Relaxed structures from a DFT study of CH2 on Se's site in free-standing monolayer 2H-WSe2

They can include metastable forms and reference structures, such as a clean host or a free molecule. Learned potentials proposed many of the starting structures, and made any amorphous part.

A slab (CH2Se71W36, charge +2), relaxed in r2SCAN+rVV10:
110
Lattice="19.7951 0 0 -9.8975 17.143 0 0 0 19" pbc="T T F"
Se 0.008 1.91 7.089
Se 3.32 1.909 7.241
Se 16.48 1.909 7.246
Se -1.649 4.776 7.249
Se 1.659 4.776 7.237
Se -8.223 16.172 7.232
Se 6.61 1.906 7.287
Se 9.895 1.91 7.308
Se 13.195 1.91 7.305
Se 4.953 4.77 7.286
Se 8.255 4.768 7.304
Se 11.547 4.762 7.309
Se 14.833 4.767 7.286
Se -3.299 7.619 7.294
Se -0.002 7.638 7.272
Se 3.306 7.629 7.286
Se 6.604 7.619 7.309
Se 9.894 7.62 7.314
Se 13.198 7.626 7.307
Se -4.953 10.477 7.306
Se -1.648 10.486 7.296
Se 1.655 10.478 7.302
Se 4.948 10.474 7.312
Se 8.249 10.476 7.319
Se 11.548 10.468 7.314
Se -6.597 13.333 7.303
Se -3.293 13.329 7.298
Se -0.001 13.337 7.304
Se 3.303 13.338 7.312
Se 6.595 13.318 7.299
Se 9.898 13.317 7.291
Se -4.936 16.188 7.279
Se -1.641 16.195 7.296
Se 1.646 16.191 7.304
Se 4.92 16.184 7.277
Se 8.248 16.195 7.343
W 3.287 0.008 8.916
W 16.415 0.045 8.939
W 0.102 0.134 8.879
W -1.572 2.812 8.867
W 1.579 2.821 8.856
W 4.942 2.854 8.938
W 0.009 5.715 8.915
W 3.283 5.714 8.939
W 16.499 5.693 8.942
W 6.599 0.002 8.956
W 9.899 0.002 8.972
W 13.194 0 8.97
W 8.239 2.865 8.971
W 11.547 2.856 8.975
W 14.874 2.866 8.951
W 6.598 5.707 8.968
W 9.901 5.714 8.979
W 13.199 5.721 8.97
W -4.94 8.57 8.971
W -1.646 8.577 8.956
W 1.649 8.559 8.957
W 4.946 8.564 8.973
W 8.246 8.573 8.983
W 11.548 8.563 8.981
W -6.6 11.433 8.975
W -3.299 11.425 8.97
W 0.003 11.429 8.969
W 3.298 11.431 8.976
W 6.593 11.426 8.984
W 9.907 11.432 8.981
W 8.252 14.223 8.967
W -4.939 14.293 8.959
W -1.653 14.295 8.968
W 1.646 14.287 8.974
W 4.963 14.296 8.973
W 11.532 14.306 8.951
C 0.003 1.934 9.982
Se 8.298 16.27 10.428
Se 3.223 1.922 10.57
Se 6.576 1.905 10.625
Se 9.89 1.908 10.639
Se 13.22 1.916 10.629
Se 16.577 1.94 10.598
Se -1.605 4.696 10.57
Se 1.614 4.688 10.57
Se 4.923 4.752 10.612
Se 8.243 4.763 10.643
Se 11.555 4.76 10.643
Se 14.861 4.761 10.625
Se -3.281 7.594 10.621
Se -0.003 7.594 10.612
Se 3.287 7.598 10.629
Se 6.593 7.608 10.643
Se 13.209 7.619 10.644
Se -4.947 10.476 10.64
Se -1.646 10.473 10.635
Se 1.648 10.462 10.633
Se 4.939 10.467 10.645
Se 8.251 10.477 10.649
Se 11.555 10.472 10.646
Se -3.301 13.336 10.634
Se -0.006 13.334 10.637
Se 3.302 13.34 10.638
Se 9.917 13.337 10.644
Se -6.602 13.359 10.623
Se -4.969 16.212 10.608
Se -1.656 16.199 10.636
Se 1.647 16.193 10.641
Se 4.937 16.201 10.643
Se -8.255 16.255 10.602
Se 9.896 7.617 10.65
Se 6.595 13.33 10.652
H 0.017 1.936 11.073
H 8.251 16.264 11.911

A slab (CH2Se71W36, charge +2), relaxed in r2SCAN+rVV10:
110
Lattice="19.7951 0 0 -9.8975 17.143 0 0 0 19" pbc="T T F"
Se 0.011 1.906 7.504
Se 3.289 1.909 7.634
Se 6.597 1.909 7.641
Se 9.901 1.904 7.646
Se 13.193 1.904 7.632
Se 16.495 1.91 7.602
Se -1.647 4.763 7.613
Se 1.654 4.754 7.634
Se 4.952 4.757 7.639
Se 8.245 4.761 7.647
Se 11.549 4.768 7.645
Se 14.852 4.763 7.634
Se -3.298 7.621 7.642
Se 0.005 7.622 7.63
Se 3.296 7.613 7.642
Se 6.601 7.621 7.648
Se 13.195 7.618 7.648
Se -4.945 10.472 7.649
Se -1.655 10.473 7.644
Se 1.651 10.479 7.643
Se 4.955 10.471 7.644
Se 8.247 10.472 7.644
Se 11.55 10.479 7.648
Se -6.603 13.331 7.642
Se -3.299 13.335 7.643
Se 0.003 13.33 7.643
Se 3.294 13.328 7.637
Se 6.6 13.334 7.632
Se 9.907 13.327 7.632
Se -8.241 16.194 7.61
Se -4.94 16.185 7.632
Se -1.653 16.188 7.642
Se 1.648 16.194 7.638
Se 4.947 16.184 7.621
Se 8.244 16.185 7.603
Se 9.904 7.616 7.65
W 0 0.064 9.239
W -1.583 2.819 9.242
W 6.595 0.005 9.307
W 16.501 0.01 9.27
W 1.576 2.819 9.277
W 4.939 2.856 9.306
W 8.25 2.855 9.312
W 11.555 2.864 9.309
W 14.854 2.851 9.289
W -3.286 5.707 9.299
W -0.008 5.709 9.287
W 3.304 5.704 9.307
W 6.595 5.715 9.314
W 9.894 5.709 9.316
W 13.208 5.709 9.311
W -1.64 8.562 9.307
W 1.647 8.571 9.307
W 4.942 8.565 9.312
W 8.255 8.57 9.316
W 11.55 8.578 9.317
W 14.845 8.563 9.315
W -6.593 11.429 9.315
W -3.299 11.435 9.313
W -0.006 11.423 9.31
W 3.307 11.426 9.309
W 6.601 11.437 9.308
W 9.893 11.429 9.31
W -8.254 14.308 9.298
W -4.955 14.285 9.307
W -1.645 14.283 9.31
W 1.652 14.292 9.307
W 4.945 14.284 9.298
W 8.261 14.29 9.288
W -6.6 17.136 9.287
W -0.004 17.138 9.309
W 3.311 17.141 9.298
C -0.118 1.826 10.47
Se 3.272 1.891 10.949
Se 16.548 1.911 10.932
H 0.816 2.371 10.92
Se -1.622 4.697 10.946
Se 1.631 4.749 10.948
Se -8.287 16.249 10.947
Se 8.274 16.228 10.928
Se 6.592 1.906 10.976
Se 9.905 1.902 10.975
Se 13.213 1.901 10.967
Se 14.866 4.747 10.967
Se 4.944 4.753 10.98
Se 8.243 4.758 10.982
Se 11.554 4.763 10.98
Se -3.288 7.605 10.975
Se 0.003 7.603 10.971
Se 3.291 7.61 10.976
Se 6.597 7.621 10.981
Se 9.903 7.616 10.983
Se 13.198 7.612 10.983
Se -4.944 10.473 10.982
Se -1.652 10.468 10.978
Se 1.651 10.477 10.976
Se 4.955 10.475 10.977
Se 8.245 10.48 10.98
Se 11.547 10.486 10.982
Se -6.612 13.348 10.974
Se -3.302 13.34 10.978
Se 0.006 13.331 10.976
Se 3.302 13.335 10.973
Se 9.9 13.347 10.967
Se 6.608 13.353 10.965
Se -4.957 16.193 10.969
Se -1.655 16.19 10.977
Se 1.658 16.197 10.972
Se 4.971 16.197 10.957
H -0.449 1.634 11.496

A slab (CH2Se71W36, charge +1, net moment 1 μB), relaxed in r2SCAN+rVV10:
110
Lattice="19.7951 0 0 -9.8975 17.143 0 0 0 19" pbc="T T F"
Se 0.011 1.912 7.092
Se 3.317 1.906 7.249
Se 16.48 1.912 7.248
Se 1.659 4.781 7.24
Se -8.221 16.178 7.241
Se 6.608 1.907 7.293
Se 9.897 1.909 7.311
Se 13.194 1.91 7.308
Se -1.65 4.773 7.253
Se 4.955 4.768 7.29
Se 8.253 4.766 7.31
Se 11.547 4.763 7.313
Se 14.837 4.767 7.291
Se -3.299 7.62 7.298
Se 0 7.637 7.276
Se 3.305 7.627 7.292
Se 6.603 7.62 7.312
Se 9.897 7.619 7.318
Se 13.197 7.623 7.313
Se -4.951 10.476 7.311
Se -1.649 10.484 7.302
Se 1.653 10.48 7.305
Se 4.949 10.473 7.314
Se 8.249 10.475 7.322
Se 11.549 10.47 7.317
Se -6.597 13.333 7.308
Se -3.294 13.331 7.304
Se 0 13.336 7.308
Se 3.3 13.335 7.314
Se 6.594 13.319 7.3
Se 9.902 13.317 7.294
Se -4.932 16.187 7.282
Se -1.643 16.194 7.303
Se 1.644 16.192 7.307
Se 4.92 16.184 7.278
Se 8.246 16.192 7.338
W 3.298 0.004 8.922
W 16.419 0.045 8.935
W 0.09 0.133 8.88
W -1.57 2.808 8.868
W 1.578 2.829 8.86
W 4.94 2.855 8.942
W 0.009 5.713 8.917
W 3.287 5.709 8.941
W 16.502 5.696 8.945
W 6.597 0.005 8.96
W 9.898 0.003 8.975
W 8.241 2.861 8.974
W 11.548 2.858 8.978
W 14.871 2.866 8.953
W 6.596 5.711 8.971
W 9.9 5.713 8.982
W 13.201 5.716 8.974
W -4.941 8.569 8.975
W -1.645 8.573 8.959
W 1.649 8.564 8.959
W 4.946 8.564 8.975
W 8.247 8.571 8.985
W 11.548 8.567 8.984
W -6.598 11.432 8.978
W -3.299 11.428 8.973
W 0.002 11.428 8.972
W 3.299 11.428 8.977
W 6.592 11.428 8.984
W 9.907 11.432 8.982
W 8.253 14.225 8.965
W -8.262 14.307 8.954
W -4.942 14.295 8.963
W -1.651 14.291 8.972
W 1.646 14.29 8.975
W 4.96 14.296 8.972
W 3.297 17.141 8.97
C 0.015 1.934 9.982
Se 8.295 16.267 10.426
Se 3.221 1.921 10.571
Se 6.575 1.907 10.628
Se 9.893 1.908 10.642
Se 13.219 1.913 10.63
Se 16.578 1.939 10.596
Se -1.604 4.692 10.57
Se 1.616 4.693 10.574
Se 4.925 4.751 10.616
Se 8.242 4.761 10.643
Se 11.555 4.761 10.645
Se 14.865 4.759 10.626
Se -3.281 7.595 10.624
Se 0 7.593 10.613
Se 3.286 7.597 10.628
Se 6.592 7.61 10.644
Se 13.207 7.617 10.644
Se -4.945 10.476 10.642
Se -1.647 10.471 10.635
Se 1.648 10.465 10.635
Se 4.941 10.466 10.645
Se 8.25 10.477 10.648
Se 11.555 10.475 10.648
Se -3.301 13.338 10.637
Se -0.003 13.333 10.639
Se 3.302 13.338 10.636
Se 6.595 13.333 10.649
Se 9.917 13.339 10.644
Se -6.604 13.358 10.626
Se -4.964 16.21 10.615
Se -1.656 16.197 10.636
Se 1.647 16.195 10.641
Se 4.941 16.201 10.639
Se -8.256 16.259 10.6
Se 9.898 7.616 10.651
H 0.028 1.942 11.072
H 8.235 16.244 11.908

A slab (CH2Se71W36, charge +1, net moment 1 μB), relaxed in r2SCAN+rVV10:
110
Lattice="19.7951 0 0 -9.8975 17.143 0 0 0 19" pbc="T T F"
Se 0.009 1.907 7.506
Se 3.291 1.909 7.634
Se 6.596 1.907 7.644
Se 9.9 1.905 7.646
Se 13.196 1.904 7.634
Se 16.494 1.907 7.604
Se -1.646 4.764 7.614
Se 1.652 4.752 7.634
Se 4.951 4.759 7.641
Se 8.247 4.761 7.649
Se 11.548 4.765 7.646
Se 14.85 4.765 7.635
Se -3.299 7.618 7.643
Se 0.003 7.624 7.632
Se 3.299 7.613 7.644
Se 6.6 7.619 7.65
Se 13.197 7.618 7.649
Se -1.652 10.474 7.645
Se 1.65 10.477 7.645
Se 4.953 10.472 7.646
Se 8.249 10.473 7.646
Se 11.55 10.477 7.649
Se -6.601 13.331 7.644
Se -3.3 13.332 7.645
Se 0.002 13.331 7.645
Se 3.297 13.328 7.64
Se 6.6 13.332 7.635
Se 9.905 13.329 7.634
Se -8.241 16.192 7.613
Se -4.941 16.186 7.633
Se -1.65 16.188 7.644
Se 1.648 16.191 7.64
Se 4.946 16.185 7.623
Se 8.247 16.185 7.604
Se 9.902 7.618 7.651
Se -4.947 10.474 7.65
W 0.001 0.065 9.241
W -1.587 2.821 9.242
W 6.596 0.001 9.307
W 16.503 0.005 9.271
W 1.579 2.816 9.276
W 4.939 2.858 9.306
W 8.248 2.854 9.313
W 11.555 2.859 9.309
W 14.857 2.855 9.29
W -3.285 5.702 9.299
W -0.006 5.711 9.287
W 3.301 5.703 9.307
W 6.596 5.713 9.314
W 9.897 5.712 9.316
W 13.205 5.709 9.311
W -4.947 8.566 9.315
W -1.644 8.563 9.307
W 1.648 8.569 9.307
W 4.945 8.567 9.313
W 8.251 8.57 9.316
W 11.551 8.574 9.317
W -6.596 11.43 9.315
W -3.298 11.43 9.314
W -0.003 11.426 9.311
W 3.303 11.426 9.31
W 6.603 11.434 9.309
W 9.896 11.432 9.31
W -8.253 14.304 9.299
W -4.953 14.288 9.307
W -1.648 14.283 9.311
W 1.653 14.288 9.308
W 4.949 14.288 9.299
W 8.258 14.292 9.289
W -6.601 17.136 9.287
W -0.001 17.141 9.309
W 3.308 17.141 9.299
C -0.123 1.829 10.468
Se 3.273 1.891 10.947
Se 16.547 1.909 10.931
H 0.814 2.374 10.917
Se -1.621 4.698 10.945
Se 1.629 4.746 10.947
Se -8.287 16.246 10.946
Se 8.276 16.229 10.929
Se 6.591 1.904 10.974
Se 9.904 1.903 10.975
Se 13.215 1.902 10.966
Se 14.864 4.75 10.966
Se 4.943 4.755 10.979
Se 8.246 4.758 10.98
Se 11.554 4.76 10.978
Se -3.289 7.602 10.973
Se 0.001 7.605 10.969
Se 3.293 7.61 10.974
Se 6.597 7.619 10.98
Se 9.901 7.618 10.982
Se 13.201 7.613 10.981
Se -4.946 10.475 10.98
Se -1.65 10.469 10.976
Se 1.65 10.474 10.975
Se 4.954 10.477 10.976
Se 8.248 10.48 10.978
Se 11.546 10.483 10.981
Se -6.61 13.348 10.973
Se -3.303 13.337 10.977
Se 0.005 13.333 10.975
Se 3.305 13.335 10.972
Se 9.899 13.349 10.967
Se 6.608 13.351 10.965
Se -4.958 16.194 10.968
Se -1.652 16.19 10.975
Se 1.658 16.194 10.971
Se 4.97 16.199 10.956
H -0.454 1.637 11.494

A slab (CH2Se71W36), relaxed in r2SCAN+rVV10:
110
Lattice="19.7951 0 0 -9.8975 17.143 0 0 0 19" pbc="T T F"
Se 0.006 1.907 7.509
Se 3.292 1.909 7.636
Se 6.595 1.905 7.647
Se 9.897 1.905 7.647
Se 13.197 1.906 7.637
Se 16.493 1.904 7.606
Se -1.646 4.766 7.615
Se 1.651 4.751 7.635
Se 4.947 4.76 7.643
Se 11.548 4.763 7.649
Se 14.847 4.765 7.636
Se -3.3 7.616 7.645
Se 0 7.625 7.634
Se 3.299 7.615 7.647
Se -1.652 10.476 7.647
Se 1.65 10.475 7.646
Se 4.95 10.474 7.647
Se 8.25 10.475 7.649
Se -6.6 13.333 7.646
Se -3.3 13.33 7.647
Se -0.001 13.332 7.646
Se 3.298 13.33 7.642
Se 6.6 13.331 7.637
Se 9.902 13.331 7.636
Se -8.241 16.19 7.615
Se -4.943 16.186 7.635
Se -1.65 16.19 7.647
Se 1.647 16.189 7.643
Se 4.943 16.186 7.624
Se 8.247 16.187 7.606
Se 8.248 4.762 7.651
Se 6.599 7.617 7.651
Se 9.899 7.619 7.652
Se 13.198 7.62 7.651
Se -4.95 10.474 7.651
Se 11.549 10.475 7.651
W 0.003 0.064 9.242
W -1.592 2.826 9.242
W 9.898 0 9.31
W 13.203 -0.001 9.3
W 16.5 0.001 9.273
W 1.579 2.815 9.275
W 4.939 2.859 9.308
W 8.246 2.856 9.313
W 11.552 2.855 9.31
W 14.859 2.858 9.29
W -3.288 5.698 9.299
W -0.005 5.711 9.287
W 3.297 5.704 9.307
W 6.594 5.711 9.315
W 9.899 5.713 9.316
W 13.202 5.712 9.311
W -4.945 8.568 9.315
W -1.648 8.566 9.308
W 1.646 8.567 9.308
W 4.948 8.569 9.313
W 8.249 8.571 9.316
W 11.549 8.571 9.317
W -6.599 11.432 9.315
W -3.3 11.427 9.314
W -0.001 11.427 9.311
W 3.3 11.427 9.31
W 6.6 11.432 9.309
W 9.899 11.433 9.311
W -8.255 14.302 9.3
W -4.951 14.288 9.308
W -1.65 14.285 9.311
W 1.65 14.285 9.308
W 4.952 14.289 9.3
W 8.256 14.295 9.291
W -6.603 17.138 9.288
W -3.304 17.141 9.309
C -0.128 1.83 10.463
Se 3.272 1.893 10.947
Se 16.546 1.907 10.93
H 0.811 2.373 10.91
Se -1.622 4.7 10.945
Se 1.626 4.743 10.947
Se -8.286 16.244 10.946
Se 8.276 16.231 10.93
Se 6.59 1.902 10.973
Se 9.901 1.904 10.976
Se 13.216 1.904 10.964
Se 4.94 4.756 10.978
Se 8.247 4.759 10.979
Se 11.553 4.758 10.977
Se 14.86 4.751 10.966
Se -3.29 7.6 10.972
Se -0.003 7.605 10.968
Se 3.294 7.611 10.973
Se 6.596 7.618 10.979
Se 9.899 7.619 10.981
Se 13.201 7.614 10.979
Se -4.949 10.475 10.98
Se -1.649 10.471 10.975
Se 1.65 10.473 10.974
Se 4.951 10.478 10.976
Se 8.249 10.482 10.977
Se 11.546 10.481 10.979
Se -6.609 13.349 10.972
Se -3.303 13.335 10.976
Se 0.001 13.333 10.975
Se 3.305 13.337 10.97
Se 6.608 13.349 10.964
Se 9.896 13.349 10.966
Se -4.961 16.194 10.969
Se -1.651 16.191 10.975
Se 1.657 16.192 10.97
Se 4.966 16.199 10.957
H -0.455 1.64 11.491

A slab (CH2Se71W36), relaxed in r2SCAN+rVV10:
110
Lattice="19.7951 0 0 -9.8975 17.143 0 0 0 19" pbc="T T F"
Se 0.001 1.875 7.509
Se 3.313 1.898 7.673
Se 6.601 1.904 7.734
Se 9.899 1.905 7.747
Se 13.196 1.905 7.733
Se 16.484 1.898 7.672
Se -1.683 4.791 7.659
Se 1.685 4.79 7.659
Se 4.963 4.763 7.723
Se 8.253 4.761 7.748
Se 11.544 4.761 7.747
Se 14.833 4.764 7.723
Se -3.307 7.627 7.729
Se 0.001 7.639 7.704
Se 3.309 7.627 7.729
Se 6.603 7.62 7.748
Se 13.194 7.62 7.747
Se -4.952 10.477 7.744
Se -1.651 10.479 7.739
Se 1.653 10.479 7.739
Se 4.953 10.476 7.744
Se 8.249 10.474 7.747
Se 11.548 10.474 7.747
Se -6.596 13.328 7.731
Se -3.297 13.33 7.74
Se 0.001 13.333 7.742
Se 3.298 13.33 7.74
Se 6.598 13.328 7.731
Se 9.899 13.325 7.723
Se -8.234 16.173 7.676
Se -4.936 16.182 7.713
Se -1.646 16.189 7.74
Se 1.647 16.189 7.74
Se 4.938 16.182 7.713
Se 8.236 16.173 7.676
Se 9.898 7.618 7.753
H 0.001 3.83 9.233
W 3.292 0.001 9.349
W 16.505 0.002 9.349
W 0.001 0.07 9.291
W -1.582 2.798 9.292
W 1.584 2.798 9.292
W 0.001 5.727 9.345
W 9.899 -0.001 9.408
W 4.925 2.854 9.376
W 8.243 2.855 9.409
W 11.554 2.855 9.409
W 14.873 2.854 9.376
W 3.303 5.705 9.375
W 6.597 5.71 9.406
W 9.898 5.712 9.416
W 13.2 5.71 9.406
W 16.493 5.706 9.375
W -4.946 8.57 9.408
W -1.645 8.562 9.392
W 1.647 8.562 9.392
W 4.948 8.57 9.408
W 8.249 8.572 9.416
W 11.548 8.572 9.416
W -6.599 11.434 9.408
W -3.301 11.427 9.407
W 0.001 11.426 9.405
W 3.303 11.427 9.407
W 6.601 11.433 9.408
W 9.898 11.434 9.406
W -8.254 14.3 9.376
W -4.953 14.289 9.394
W -1.65 14.285 9.406
W 1.652 14.285 9.406
W 4.955 14.29 9.394
W 8.256 14.3 9.376
W -3.306 17.141 9.395
W 3.308 17.141 9.395
C 0.001 1.864 10.402
Se 3.21 1.903 11.009
Se 16.587 1.904 11.008
Se -1.632 4.699 11.015
Se 1.633 4.699 11.015
Se 0.001 7.592 11.048
Se -4.976 16.204 11.046
Se 4.978 16.204 11.045
Se -8.294 16.258 11.004
Se 8.296 16.258 11.004
Se 6.567 1.904 11.057
Se 9.899 1.903 11.073
Se 13.23 1.904 11.057
Se 4.931 4.746 11.053
Se 14.866 4.746 11.052
Se 8.242 4.757 11.076
Se 11.555 4.757 11.076
Se -3.288 7.598 11.058
Se 3.29 7.598 11.058
Se 6.593 7.614 11.075
Se 9.898 7.619 11.082
Se 13.203 7.614 11.075
Se -4.949 10.477 11.073
Se -1.648 10.465 11.065
Se 1.65 10.465 11.065
Se 4.951 10.477 11.074
Se 8.25 10.485 11.075
Se 11.547 10.485 11.075
Se -3.307 13.338 11.067
Se 0.001 13.332 11.071
Se 3.309 13.338 11.067
Se -6.613 13.356 11.059
Se 6.615 13.356 11.059
Se 9.898 13.36 11.052
Se -1.658 16.193 11.068
Se 1.66 16.193 11.068
H 0.001 1.889 11.491

A slab (CH2Se71W36), relaxed in r2SCAN+rVV10:
110
Lattice="19.7951 0 0 -9.8975 17.143 0 0 0 19" pbc="T T F"
Se 0.023 1.891 7.478
Se 3.301 1.913 7.597
Se 6.6 1.907 7.619
Se 9.899 1.906 7.626
Se 13.201 1.904 7.615
Se 16.504 1.9 7.584
Se -1.642 4.757 7.584
Se 1.656 4.782 7.579
Se 4.953 4.768 7.616
Se 8.251 4.763 7.629
Se 11.55 4.761 7.626
Se 14.85 4.759 7.61
Se -3.297 7.615 7.615
Se 0.001 7.633 7.603
Se 3.303 7.621 7.623
Se 6.601 7.62 7.629
Se 9.9 7.618 7.631
Se 13.199 7.617 7.626
Se -4.949 10.473 7.626
Se -1.652 10.48 7.622
Se 1.65 10.48 7.623
Se 4.95 10.475 7.629
Se 8.248 10.473 7.629
Se 11.547 10.473 7.629
Se -6.6 13.33 7.619
Se -3.302 13.335 7.624
Se -0.003 13.335 7.624
Se 3.296 13.331 7.623
Se 6.598 13.329 7.623
Se 9.894 13.327 7.616
Se -8.254 16.184 7.597
Se -4.951 16.191 7.611
Se -1.652 16.192 7.624
Se 1.645 16.19 7.622
Se 4.937 16.182 7.603
Se 8.233 16.174 7.579
W 19.754 0.04 9.217
W -1.562 2.806 9.208
W 1.594 2.872 9.217
W 6.602 17.136 9.25
W 3.289 0.006 9.261
W 6.589 0.003 9.284
W 9.896 0.002 9.289
W 13.201 -0.001 9.279
W 4.942 2.863 9.274
W 8.247 2.856 9.29
W 11.556 2.854 9.288
W 14.869 2.852 9.266
W -3.284 5.696 9.266
W 0.007 5.715 9.25
W 3.289 5.703 9.277
W 6.597 5.714 9.291
W 9.901 5.712 9.294
W 13.207 5.708 9.286
W -4.942 8.565 9.288
W -1.647 8.567 9.279
W 1.647 8.57 9.282
W 4.948 8.57 9.293
W 8.25 8.57 9.296
W 11.551 8.569 9.294
W -6.598 11.43 9.29
W -3.302 11.429 9.289
W -0.001 11.429 9.288
W 3.299 11.429 9.291
W 6.599 11.429 9.293
W 9.897 11.43 9.291
W -4.956 14.292 9.284
W -1.653 14.288 9.289
W 1.648 14.286 9.288
W 4.948 14.289 9.282
W 8.252 14.299 9.277
W 11.539 14.288 9.274
H 0.932 1.37 10.426
C -0.06 1.937 10.445
Se 3.257 1.928 10.916
Se 6.585 1.907 10.948
Se 13.223 1.905 10.942
Se 16.57 1.904 10.9
Se -1.612 4.697 10.9
Se 1.616 4.728 10.925
Se 14.87 4.748 10.938
Se 4.938 4.758 10.947
Se -3.286 7.596 10.942
Se -0.002 7.603 10.938
Se 3.29 7.606 10.947
Se -1.651 10.47 10.95
Se -6.607 13.344 10.948
Se 6.605 13.347 10.947
Se 9.895 13.345 10.947
Se -8.289 16.215 10.916
Se -4.97 16.203 10.943
Se 1.654 16.194 10.95
Se 4.962 16.2 10.937
Se 8.26 16.236 10.924
Se 9.902 1.905 10.954
Se 8.247 4.76 10.956
Se 11.558 4.757 10.954
Se 6.596 7.617 10.959
Se 9.902 7.616 10.96
Se 13.206 7.611 10.954
Se -4.947 10.472 10.954
Se 1.647 10.472 10.952
Se 4.948 10.477 10.957
Se 8.249 10.479 10.959
Se 11.549 10.478 10.956
Se -3.307 13.338 10.951
Se -0.002 13.335 10.953
Se 3.301 13.337 10.952
Se -1.657 16.195 10.951
H -0.205 2.019 11.522

A slab (CH2Se71W36), relaxed in r2SCAN+rVV10:
110
Lattice="19.7951 0 0 -9.8975 17.143 0 0 0 19" pbc="T T F"
Se 0.012 1.913 7.093
Se 16.478 1.915 7.248
Se 1.658 4.785 7.244
Se -8.218 16.182 7.248
Se 3.315 1.905 7.256
Se 6.604 1.909 7.301
Se 9.898 1.91 7.316
Se 13.193 1.909 7.311
Se -1.649 4.772 7.257
Se 4.957 4.767 7.293
Se 8.251 4.764 7.318
Se 11.546 4.764 7.318
Se 14.841 4.769 7.297
Se -3.299 7.621 7.302
Se 0.001 7.637 7.281
Se 3.303 7.623 7.302
Se 6.601 7.621 7.318
Se 9.899 7.619 7.324
Se 13.197 7.622 7.32
Se -4.949 10.477 7.318
Se -1.65 10.482 7.311
Se 1.652 10.482 7.309
Se 4.95 10.472 7.318
Se 8.249 10.474 7.328
Se 11.55 10.472 7.322
Se -6.596 13.333 7.313
Se -3.295 13.333 7.311
Se 0 13.336 7.313
Se 3.298 13.333 7.319
Se 6.593 13.32 7.303
Se 9.906 13.319 7.298
Se -4.929 16.187 7.285
Se -1.645 16.192 7.311
Se 1.641 16.193 7.311
Se 4.92 16.185 7.28
Se 8.244 16.19 7.331
W 3.307 0.002 8.928
W 16.426 0.046 8.932
W 0.076 0.132 8.878
W -1.571 2.804 8.868
W 1.577 2.835 8.865
W 4.937 2.86 8.948
W -3.288 5.701 8.949
W 0.01 5.714 8.92
W 3.291 5.701 8.946
W 6.597 0.005 8.966
W 9.896 0.005 8.979
W 8.244 2.856 8.979
W 11.549 2.859 8.982
W 14.868 2.864 8.955
W 6.594 5.712 8.976
W 9.899 5.714 8.987
W 13.202 5.712 8.978
W -4.941 8.569 8.98
W -1.644 8.567 8.964
W 1.646 8.569 8.964
W 4.946 8.566 8.98
W 8.248 8.568 8.989
W 11.549 8.57 8.989
W -6.597 11.431 8.983
W -3.298 11.431 8.979
W 0.002 11.43 8.977
W 3.3 11.425 8.98
W 6.591 11.43 8.987
W 9.906 11.433 8.986
W 8.254 14.228 8.964
W -8.259 14.309 8.957
W -4.945 14.297 8.969
W -1.649 14.288 8.977
W 1.646 14.291 8.979
W 4.957 14.296 8.972
W 3.296 17.14 8.972
C 0.023 1.934 9.976
Se 8.292 16.266 10.424
Se 3.219 1.921 10.573
Se 6.573 1.909 10.631
Se 9.895 1.908 10.646
Se 13.22 1.911 10.632
Se 16.578 1.938 10.595
Se -1.601 4.686 10.57
Se 1.615 4.695 10.579
Se 4.927 4.751 10.623
Se 8.24 4.759 10.645
Se 11.554 4.761 10.648
Se 14.869 4.758 10.628
Se -3.281 7.595 10.63
Se 0.002 7.592 10.617
Se 3.285 7.594 10.628
Se 6.591 7.611 10.648
Se 13.207 7.615 10.647
Se -4.944 10.476 10.646
Se -1.647 10.468 10.637
Se 1.647 10.467 10.639
Se 4.942 10.467 10.648
Se 8.249 10.477 10.649
Se -3.303 13.34 10.641
Se -0.001 13.334 10.644
Se 3.302 13.338 10.637
Se 6.595 13.337 10.648
Se 9.917 13.343 10.644
Se -6.605 13.359 10.63
Se -4.96 16.209 10.622
Se -1.657 16.197 10.639
Se 1.647 16.196 10.643
Se 4.945 16.203 10.636
Se -8.259 16.264 10.596
Se 9.899 7.617 10.654
Se 11.554 10.477 10.652
H 0.025 1.928 11.067
H 8.228 16.234 11.907
